Relaxed structures from a DFT study of the reaction NH3* → NH2* + H* on Ir(111) precovered with 7.8 NH per nm²

They can include metastable forms and reference structures, such as a clean host or a free molecule. Learned potentials proposed many of the starting structures, and made any amorphous part.

A slab (H8Ir96N8), relaxed in rev-vdW-DF2 with the first 64 atoms held:
112
Lattice="10.9144 0 0 -5.4572 9.4522 0 0 0 27.5" pbc="T T F"
Ir 1.364 0.788 6
Ir 4.093 0.788 6
Ir 6.822 0.788 6
Ir 9.55 0.788 6
Ir 0 3.151 6
Ir 2.729 3.151 6
Ir 5.457 3.151 6
Ir 8.186 3.151 6
Ir -1.364 5.514 6
Ir 1.364 5.514 6
Ir 4.093 5.514 6
Ir 6.822 5.514 6
Ir -2.729 7.877 6
Ir 0 7.877 6
Ir 2.729 7.877 6
Ir 5.457 7.877 6
Ir 0 0 8.228
Ir 2.729 0 8.228
Ir 5.457 0 8.228
Ir 8.186 0 8.228
Ir -1.364 2.363 8.228
Ir 1.364 2.363 8.228
Ir 4.093 2.363 8.228
Ir 6.822 2.363 8.228
Ir -2.729 4.726 8.228
Ir 0 4.726 8.228
Ir 2.729 4.726 8.228
Ir 5.457 4.726 8.228
Ir -4.093 7.089 8.228
Ir -1.364 7.089 8.228
Ir 1.364 7.089 8.228
Ir 4.093 7.089 8.228
Ir 0 1.575 10.456
Ir 2.729 1.575 10.456
Ir 5.457 1.575 10.456
Ir 8.186 1.575 10.456
Ir -1.364 3.938 10.456
Ir 1.364 3.938 10.456
Ir 4.093 3.938 10.456
Ir 6.822 3.938 10.456
Ir -2.729 6.301 10.456
Ir 0 6.301 10.456
Ir 2.729 6.301 10.456
Ir 5.457 6.301 10.456
Ir -4.093 8.665 10.456
Ir -1.364 8.665 10.456
Ir 1.364 8.665 10.456
Ir 4.093 8.665 10.456
Ir 1.364 0.788 12.684
Ir 4.093 0.788 12.684
Ir 6.822 0.788 12.684
Ir 9.55 0.788 12.684
Ir 0 3.151 12.684
Ir 2.729 3.151 12.684
Ir 5.457 3.151 12.684
Ir 8.186 3.151 12.684
Ir -1.364 5.514 12.684
Ir 1.364 5.514 12.684
Ir 4.093 5.514 12.684
Ir 6.822 5.514 12.684
Ir -2.729 7.877 12.684
Ir 0 7.877 12.684
Ir 2.729 7.877 12.684
Ir 5.457 7.877 12.684
Ir -1.362 2.373 14.887
Ir 1.378 2.365 14.883
Ir 4.085 2.373 14.905
Ir 6.825 2.361 14.858
Ir 0.009 4.745 14.918
Ir 2.732 4.727 14.943
Ir 5.46 4.744 14.906
Ir 8.186 4.71 14.902
Ir -1.37 7.098 14.894
Ir 1.362 7.067 14.926
Ir 4.088 7.084 14.878
Ir 6.817 7.082 14.942
Ir -2.729 9.441 14.881
Ir 0.013 9.44 14.907
Ir 2.731 9.43 14.931
Ir 5.455 9.445 14.918
Ir -0.012 1.602 17.075
Ir 2.727 1.577 17.088
Ir 5.509 1.587 17.076
Ir 8.193 1.566 17.073
Ir 1.373 3.912 17.149
Ir 6.836 3.91 17.144
Ir -2.744 6.234 17.097
Ir -4.03 8.688 17.179
Ir -1.384 8.709 17.186
Ir 1.348 8.745 17.196
Ir 4.144 8.738 17.239
Ir 4.052 3.844 17.26
Ir -1.428 3.867 17.274
Ir 2.689 6.239 17.253
Ir 0.012 6.266 17.281
Ir 5.511 6.275 17.273
N 0.046 3.078 18.44
N 5.528 3.063 18.434
N 4.096 5.446 18.45
N -0.02 7.933 18.431
N 2.722 7.922 18.39
N 5.544 7.92 18.444
N 2.736 0.101 18.461
N -1.458 5.495 18.454
H 2.704 7.942 19.415
H 2.725 0.065 19.486
H 5.529 3.041 19.457
H 0.031 3.058 19.463
H 4.088 5.44 19.476
H -1.481 5.488 19.479
H -0.021 7.986 19.456
H 5.563 7.957 19.469
